Relaxed surfaces of BaHfB2O6 (R-3)

Miller indices refer to the conventional cell with roughly a = 5.2 Å, c = 16.9 Å. A slab's termination, or an adsorbate's site, needn't be the most stable one. Unless it was free, the lattice is the bulk crystal's, which may come from another functional.

A (0001) slab with OH added as an adsorbate (8 B, 4 Ba, 1 H, 4 Hf and 25 O atoms, net moment 0.9 μB), relaxed in r2SCAN with the first 29 atoms held:
42
Lattice="5.1638 0 0 0 8.944 0 0 0 27.074" pbc="T T F"
Ba 5.152 0.044 7.271
O 1.207 2.33 7.938
O 2.554 8.91 7.946
O 4.069 2.216 8.234
B 0.037 2.999 8.215
O 1.368 6.934 8.347
B 2.567 7.56 8.28
O 3.776 6.968 8.434
O 5.16 4.319 8.454
Hf 2.5 1.6 9.361
Hf 0.013 5.959 9.556
O 0.843 0.862 10.369
O 3.682 0.444 10.633
O 2.565 3.152 10.627
B 4.982 8.931 10.639
B 2.599 4.517 10.726
O 1.437 5.218 10.835
O 3.785 5.171 10.853
O 0.073 7.618 10.908
Ba 0.009 3.075 12.265
Ba 2.573 7.359 12.309
O 2.509 2.817 13.666
O 1.145 5.217 13.739
O 3.961 5.263 13.721
B 5.147 5.917 13.848
O 4.064 1.047 13.941
B 2.764 1.504 13.935
O 0.017 7.282 13.946
O 1.739 0.629 14.205
Hf 2.576 4.407 15.039
Hf 0.089 8.904 15.22
O 3.981 3.476 16.123
O 2.629 6.133 16.148
O 1.241 3.551 16.258
B 2.562 7.458 16.384
O 3.668 8.245 16.375
O 0.08 1.511 16.54
B 0.021 2.965 16.715
O 1.363 8.047 16.652
Ba 2.627 1.645 17.517
O 5.091 3.085 18.247
H 5.082 4.021 18.469

A (0001) slab with OH added as an adsorbate (8 B, 4 Ba, 1 H, 4 Hf and 25 O atoms, net moment 0.7 μB), relaxed in r2SCAN with the first 29 atoms held:
42
Lattice="5.1638 0 0 0 8.944 0 0 0 27.074" pbc="T T F"
Ba 5.152 0.044 7.271
O 1.207 2.33 7.938
O 2.554 8.91 7.946
O 4.069 2.216 8.234
B 0.037 2.999 8.215
O 1.368 6.934 8.347
B 2.567 7.56 8.28
O 3.776 6.968 8.434
O 5.16 4.319 8.454
Hf 2.5 1.6 9.361
Hf 0.013 5.959 9.556
O 0.843 0.862 10.369
O 3.682 0.444 10.633
O 2.565 3.152 10.627
B 4.982 8.931 10.639
B 2.599 4.517 10.726
O 1.437 5.218 10.835
O 3.785 5.171 10.853
O 0.073 7.618 10.908
Ba 0.009 3.075 12.265
Ba 2.573 7.359 12.309
O 2.509 2.817 13.666
O 1.145 5.217 13.739
O 3.961 5.263 13.721
B 5.147 5.917 13.848
O 4.064 1.047 13.941
B 2.764 1.504 13.935
O 0.017 7.282 13.946
O 1.739 0.629 14.205
Hf 2.571 4.45 15.031
Hf 0.092 8.864 15.223
O 3.98 3.469 16.131
O 2.602 6.119 16.113
O 1.212 3.525 16.236
B 0.024 2.877 16.293
B 2.569 7.437 16.365
O 3.697 8.207 16.362
O 0.047 1.529 16.596
O 1.396 8.094 16.622
Ba 2.618 1.491 17.584
O 3.144 1.738 20.03
H 3.185 1.885 20.979

A (0001) slab (8 B, 4 Ba, 4 Hf and 24 O atoms), relaxed in r2SCAN with the first 29 atoms held:
40
Lattice="5.1638 0 0 0 8.944 0 0 0 27.074" pbc="T T F"
Ba 5.152 0.044 7.271
O 1.207 2.33 7.938
O 2.554 8.91 7.946
O 4.069 2.216 8.234
B 0.037 2.999 8.215
O 1.368 6.934 8.347
B 2.567 7.56 8.28
O 3.776 6.968 8.434
O 5.16 4.319 8.454
Hf 2.5 1.6 9.361
Hf 0.013 5.959 9.556
O 0.843 0.862 10.369
O 3.682 0.444 10.633
O 2.565 3.152 10.627
B 4.982 8.931 10.639
B 2.599 4.517 10.726
O 1.437 5.218 10.835
O 3.785 5.171 10.853
O 0.073 7.618 10.908
Ba 0.009 3.075 12.265
Ba 2.573 7.359 12.309
O 2.509 2.817 13.666
O 1.145 5.217 13.739
O 3.961 5.263 13.721
B 5.147 5.917 13.848
O 4.064 1.047 13.941
B 2.764 1.504 13.935
O 0.017 7.282 13.946
O 1.739 0.629 14.205
Hf 2.569 4.476 15.018
Hf 0.082 8.834 15.213
O 3.969 3.467 16.142
O 2.586 6.115 16.121
O 1.213 3.5 16.226
B 0.014 2.874 16.294
O 3.676 8.219 16.339
B 2.544 7.435 16.359
O 0.026 1.525 16.629
O 1.374 8.104 16.636
Ba 2.592 1.446 17.302

A (0001) slab (8 B, 4 Ba, 4 Hf and 24 O atoms), relaxed in HSE06+D4 with the first 29 atoms held:
40
Lattice="5.1638 0 0 0 8.944 0 0 0 27.074" pbc="T T F"
Ba 5.152 0.044 7.271
O 1.207 2.33 7.938
O 2.554 8.91 7.946
O 4.069 2.216 8.234
B 0.037 2.999 8.215
O 1.368 6.934 8.347
B 2.567 7.56 8.28
O 3.776 6.968 8.434
O 5.16 4.319 8.454
Hf 2.5 1.6 9.361
Hf 0.013 5.959 9.556
O 0.843 0.862 10.369
O 3.682 0.444 10.633
O 2.565 3.152 10.627
B 4.982 8.931 10.639
B 2.599 4.517 10.726
O 1.437 5.218 10.835
O 3.785 5.171 10.853
O 0.073 7.618 10.908
Ba 0.009 3.075 12.265
Ba 2.573 7.359 12.309
O 2.509 2.817 13.666
O 1.145 5.217 13.739
O 3.961 5.263 13.721
B 5.147 5.917 13.848
O 4.064 1.047 13.941
B 2.764 1.504 13.935
O 0.017 7.282 13.946
O 1.739 0.629 14.205
Hf 2.569 4.479 15.016
Hf 0.081 8.834 15.208
O 3.969 3.462 16.134
O 2.588 6.121 16.112
O 1.21 3.496 16.212
B 0.013 2.873 16.284
O 3.677 8.221 16.334
B 2.549 7.438 16.351
O 0.027 1.527 16.615
O 1.382 8.109 16.623
Ba 2.592 1.445 17.27

A (0001) slab with OH added as an adsorbate (8 B, 4 Ba, 1 H, 4 Hf and 25 O atoms, net moment 1 μB), relaxed in HSE06+D4 with the first 29 atoms held:
42
Lattice="5.1638 0 0 0 8.944 0 0 0 27.074" pbc="T T F"
Ba 5.152 0.044 7.271
O 1.207 2.33 7.938
O 2.554 8.91 7.946
O 4.069 2.216 8.234
B 0.037 2.999 8.215
O 1.368 6.934 8.347
B 2.567 7.56 8.28
O 3.776 6.968 8.434
O 5.16 4.319 8.454
Hf 2.5 1.6 9.361
Hf 0.013 5.959 9.556
O 0.843 0.862 10.369
O 3.682 0.444 10.633
O 2.565 3.152 10.627
B 4.982 8.931 10.639
B 2.599 4.517 10.726
O 1.437 5.218 10.835
O 3.785 5.171 10.853
O 0.073 7.618 10.908
Ba 0.009 3.075 12.265
Ba 2.573 7.359 12.309
O 2.509 2.817 13.666
O 1.145 5.217 13.739
O 3.961 5.263 13.721
B 5.147 5.917 13.848
O 4.064 1.047 13.941
B 2.764 1.504 13.935
O 0.017 7.282 13.946
O 1.739 0.629 14.205
Hf 2.588 4.369 14.997
Hf 0.083 8.925 15.198
O 4.015 3.472 16.075
O 2.681 6.167 16.19
O 1.273 3.584 16.254
B 2.589 7.506 16.39
O 3.621 8.348 16.38
O 0.151 1.506 16.522
O 1.313 7.884 16.619
B 0.06 2.961 16.675
Ba 2.684 1.755 17.516
O 5.099 3.092 18.211
H 5.094 4.029 18.417
